Relaxed structures from a DFT study of one Co atom on free-standing graphene with a six-atom hole (one ring) whose 6 rim atoms each carry one F

They can include metastable forms and reference structures, such as a clean host or a free molecule. Learned potentials proposed many of the starting structures, and made any amorphous part.

A slab (C66CoF6, net moment 3 μB), relaxed in r2SCAN+rVV10:
73
Lattice="14.7285 0 0 -7.3642 12.7552 0 0 0 14" pbc="T T F"
F 7.362 10.837 5.643
F 1.512 0.88 6.037
F 13.215 0.88 6.038
C 2.546 1.477 6.633
C 12.18 1.477 6.633
C 7.363 9.88 6.637
C -0.001 9.922 6.748
C -1.226 4.971 6.803
C 1.224 4.971 6.802
C -2.459 5.673 6.847
C -0.001 5.676 6.778
C 2.457 5.673 6.846
C -2.456 7.085 6.809
C -0.001 7.094 6.751
C 2.454 7.085 6.807
C -1.226 7.798 6.754
C 1.224 7.798 6.753
C -3.668 9.207 6.837
C -1.222 9.212 6.754
C 1.22 9.212 6.753
C 3.665 9.207 6.836
C -2.449 9.922 6.792
C 2.447 9.922 6.791
C -2.448 11.336 6.807
C -0.001 11.344 6.796
C 2.445 11.336 6.807
C -1.224 12.053 6.842
C 1.222 12.053 6.842
C 3.693 0.725 6.873
C 11.033 0.725 6.873
C 2.467 2.845 6.877
C 12.259 2.844 6.877
C -1.227 3.558 6.9
C 1.224 3.559 6.9
C -3.68 7.789 6.87
C 3.678 7.789 6.868
C 6.133 9.203 6.946
C 8.592 9.203 6.945
C -4.89 9.911 6.943
C 4.887 9.911 6.942
C -3.674 12.047 6.9
C 3.671 12.047 6.9
C 6.14 0.71 6.98
C 8.586 0.71 6.98
C 4.915 1.427 7.005
C 7.363 1.418 7.033
C 9.811 1.427 7.005
C 4.913 2.84 7.041
C 9.814 2.84 7.042
C 3.689 3.548 7.007
C 11.037 3.548 7.007
C 3.68 4.967 6.984
C 11.046 4.967 6.985
C 4.905 5.67 7.039
C 9.821 5.67 7.04
C 4.903 7.084 6.999
C 7.363 7.08 7.033
C 9.823 7.085 7.001
C 6.134 7.786 7.022
C 8.591 7.787 7.023
C 7.363 2.838 7.087
C -0.001 2.937 7.12
C 6.141 3.548 7.084
C 8.585 3.549 7.085
C 6.137 4.961 7.085
C 8.589 4.961 7.086
C 7.363 5.668 7.077
C -4.811 11.287 7.101
C 4.808 11.286 7.101
F -0.001 1.723 7.685
F -5.914 11.902 7.652
F 5.911 11.901 7.653
Co 7.36 10.438 8.357

A slab (C66CoF6), relaxed in r2SCAN+rVV10:
73
Lattice="14.7285 0 0 -7.3642 12.7552 0 0 0 14" pbc="T T F"
F 1.399 0.809 5.984
F 13.327 0.808 5.986
C 0 7.089 6.002
C -1.23 7.794 6
C 1.228 7.794 5.999
C -1.226 9.21 6.006
C 1.224 9.21 6.005
C -0.001 9.923 6.002
F 7.362 11.138 5.991
C -0.001 5.675 6.1
C -2.46 7.083 6.084
C 2.459 7.083 6.082
C -2.451 9.918 6.105
C 2.448 9.918 6.105
C 0 11.343 6.086
C -1.23 4.974 6.178
C 1.23 4.975 6.179
C -2.464 5.671 6.172
C 2.462 5.671 6.171
C -3.686 7.788 6.176
C 3.683 7.787 6.174
C -3.672 9.202 6.185
C 3.67 9.202 6.185
C -2.442 11.333 6.185
C 2.441 11.332 6.183
C -1.224 12.052 6.177
C 1.22 12.053 6.176
C 6.142 0.708 6.347
C 8.585 0.708 6.345
C 12.197 1.461 6.348
C 3.684 4.966 6.344
C 11.043 4.965 6.343
C 4.905 7.081 6.347
C 9.821 7.081 6.348
C 7.362 1.418 6.384
C 9.804 1.422 6.448
C 2.528 1.461 6.352
C 7.363 2.836 6.445
C 6.14 3.546 6.45
C 8.585 3.546 6.449
C -1.233 3.578 6.438
C 1.232 3.581 6.442
C 3.691 3.553 6.448
C 11.034 3.553 6.446
C 6.137 4.959 6.446
C 8.589 4.96 6.445
C 4.908 5.669 6.384
C 9.817 5.669 6.383
C 7.362 9.833 6.356
C -4.883 9.898 6.448
C 4.879 9.897 6.448
C -3.65 12.034 6.447
C 3.648 12.033 6.443
C 3.695 0.711 6.459
C 11.031 0.71 6.454
C 4.921 1.423 6.451
C 2.464 2.847 6.454
C 4.914 2.838 6.458
C 9.812 2.838 6.457
C 12.264 2.846 6.451
C 7.362 5.663 6.451
C 7.363 7.079 6.461
C 6.132 7.781 6.452
C 8.591 7.781 6.453
C 6.13 9.197 6.46
C 8.595 9.198 6.462
C -0.001 3.03 6.74
C -4.741 11.24 6.746
C 4.739 11.24 6.746
F 0 1.964 7.641
F -5.667 11.776 7.641
F 5.663 11.775 7.646
Co -0.003 0.003 8.015

A slab (C66CoF6, net moment 3 μB), relaxed in r2SCAN+rVV10:
73
Lattice="14.7285 0 0 -7.3642 12.7552 0 0 0 14" pbc="T T F"
F 7.505 11.667 5.328
F 13.241 0.919 6.113
F 1.412 0.863 6.349
C 12.19 1.477 6.713
C 2.533 1.47 6.803
C -1.21 9.194 6.84
C -2.444 9.897 6.842
C 0.011 9.904 6.845
C -4.908 11.233 6.841
C -2.477 11.311 6.845
C -3.736 12.006 6.821
C 3.676 0.693 6.874
C 11.041 0.714 6.924
C -1.213 4.958 6.933
C -2.447 5.651 6.95
C 0.013 5.666 6.927
C -2.437 7.059 6.91
C 0.017 7.082 6.883
C 2.476 7.079 6.943
C -3.66 7.751 6.949
C -1.21 7.78 6.863
C 1.243 7.788 6.887
C -3.648 9.164 6.892
C 1.24 9.2 6.872
C -4.868 9.852 6.923
C 2.471 9.911 6.913
C -0.007 11.325 6.876
C 2.453 11.323 6.904
C -1.242 12.027 6.899
C 1.219 12.034 6.916
C 6.132 0.685 6.998
C 8.584 0.69 7.025
C 4.903 1.397 7.014
C 2.464 2.833 7.046
C 12.263 2.835 6.99
C -1.224 3.553 7.045
C 1.235 4.961 6.969
C 2.472 5.665 6.984
C 9.844 7.044 7.042
C 3.703 7.786 7
C 3.7 9.205 6.984
Co 7.987 11.672 6.999
C 3.677 12.037 6.971
C 7.358 1.394 7.06
C 9.813 1.409 7.05
C 4.908 2.814 7.089
C 7.36 2.816 7.116
C 9.814 2.82 7.092
C 3.694 3.537 7.105
C 6.139 3.525 7.128
C 8.585 3.525 7.125
C 11.039 3.529 7.092
C 1.224 3.551 7.101
C 8.593 4.936 7.138
C 11.056 4.943 7.065
C 3.695 4.96 7.09
C 9.832 5.639 7.092
C 4.923 5.667 7.122
C 4.932 7.088 7.096
C 7.378 7.063 7.147
C 8.614 7.74 7.093
C 6.169 7.799 7.146
C 8.628 9.14 7.061
C 4.924 9.915 7.126
C 7.452 9.864 7.147
C 6.144 4.941 7.152
C 7.369 5.643 7.154
C 6.197 9.236 7.171
C 4.823 11.292 7.209
C -0.01 2.938 7.321
F 5.91 11.954 7.67
F -0.049 1.749 7.923
F -6.487 12.073 8.671

A slab (C66CoF6, net moment 1 μB), relaxed in r2SCAN+rVV10:
73
Lattice="14.7285 0 0 -7.3642 12.7552 0 0 0 14" pbc="T T F"
F 7.155 12.039 5.294
F 1.548 0.858 7.003
F 13.187 0.911 6.976
Co 7.526 11.597 6.965
C 2.576 1.447 7.66
C 12.175 1.464 7.65
C 0.016 7.064 7.848
C 1.242 7.768 7.838
C 1.24 9.181 7.841
C 0.016 9.889 7.85
C 7.397 9.858 7.834
C 3.71 0.687 7.925
C 11.044 0.695 7.908
C 2.484 2.812 7.903
C 12.265 2.821 7.936
C -1.216 3.529 7.948
C 1.239 3.525 7.925
C -1.212 4.942 7.887
C 1.24 4.94 7.858
C 0.015 5.645 7.857
C 2.474 5.643 7.907
C -2.441 7.055 7.938
C 2.474 7.056 7.878
C -1.21 7.766 7.872
C 3.7 7.761 7.932
C -1.206 9.179 7.874
C 3.695 9.181 7.896
C -2.435 9.887 7.92
C 2.469 9.89 7.861
C -2.43 11.3 7.914
C 0.015 11.311 7.894
C 2.461 11.304 7.872
C -1.207 12.019 7.941
C 1.237 12.021 7.926
C 3.685 12.015 7.928
C 3.696 4.937 8.043
C -2.446 5.643 7.961
C -3.666 7.756 8.014
C -3.656 9.175 7.982
C 6.181 9.176 7.999
C 4.924 9.882 7.985
C -3.654 12.009 7.981
C 6.156 0.675 8.068
C 8.6 0.676 8.066
C 4.93 1.393 8.075
C 7.377 1.384 8.127
C 9.825 1.396 8.081
C 4.927 2.807 8.108
C 9.826 2.808 8.14
C 0.012 2.9 8.127
C 3.704 3.517 8.058
C 11.048 3.519 8.105
C 11.061 4.938 8.104
C 4.921 5.642 8.113
C 4.923 7.056 8.065
C 9.84 7.051 8.142
C 6.156 7.763 8.111
C 8.592 9.163 8.067
C -4.884 9.871 8.084
C 4.835 11.264 8.115
C 7.376 2.806 8.186
C 6.154 3.516 8.173
C 8.599 3.516 8.197
C 6.151 4.929 8.181
C 8.603 4.929 8.215
C 7.377 5.634 8.204
C 9.836 5.639 8.174
C 7.379 7.051 8.172
C 8.606 7.755 8.171
C -4.799 11.256 8.199
F 0.013 1.662 8.642
F 5.931 11.934 8.572
F -5.884 11.935 8.706

A slab (C66CoF6, net moment 3 μB), relaxed in r2SCAN+rVV10:
73
Lattice="14.7285 0 0 -7.3642 12.7552 0 0 0 14" pbc="T T F"
F 7.134 12.034 5.294
F 1.535 0.865 6.995
F 13.169 0.925 6.953
Co 7.507 11.608 6.967
C 12.158 1.477 7.63
C 2.562 1.457 7.653
C 0 5.656 7.85
C 0.001 7.075 7.843
C 1.227 7.779 7.834
C 1.225 9.192 7.836
C 0.002 9.9 7.845
C 7.383 9.869 7.837
C 3.696 0.698 7.921
C 11.028 0.707 7.89
C 2.468 2.822 7.895
C 12.249 2.833 7.919
C -1.232 3.541 7.933
C 1.224 3.536 7.915
C -1.228 4.953 7.876
C 1.225 4.951 7.85
C 2.459 5.654 7.902
C -2.456 7.066 7.934
C 2.459 7.068 7.874
C -1.225 7.778 7.868
C 3.685 7.772 7.929
C -1.221 9.19 7.87
C 3.68 9.193 7.891
C -2.449 9.898 7.919
C 2.455 9.902 7.854
C -2.445 11.311 7.912
C 0 11.322 7.887
C 2.446 11.316 7.862
C -1.222 12.03 7.936
C 1.221 12.032 7.916
C 3.669 12.027 7.913
C 3.681 4.948 8.039
C -2.461 5.655 7.953
C -3.68 7.768 8.013
C -3.671 9.187 7.983
C 6.166 9.188 7.997
C 4.909 9.894 7.979
C -3.669 12.02 7.98
C 6.141 0.686 8.062
C 8.585 0.688 8.055
C 4.915 1.404 8.07
C 7.362 1.396 8.119
C 9.81 1.407 8.067
C 4.911 2.818 8.103
C 9.811 2.82 8.127
C -0.004 2.91 8.112
C 3.689 3.527 8.052
C 11.033 3.531 8.092
C 11.045 4.949 8.095
C 4.906 5.653 8.11
C 4.908 7.067 8.062
C 9.825 7.062 8.141
C 6.141 7.774 8.109
C 8.578 9.175 8.069
C -4.899 9.882 8.087
C 4.82 11.277 8.102
C 7.361 2.817 8.179
C 6.139 3.527 8.168
C 8.583 3.527 8.188
C 6.136 4.94 8.178
C 8.588 4.94 8.209
C 7.362 5.646 8.201
C 9.821 5.651 8.169
C 7.363 7.063 8.171
C 8.591 7.766 8.171
C -4.814 11.267 8.2
F -0.006 1.671 8.624
F 5.915 11.951 8.555
F -5.898 11.948 8.706
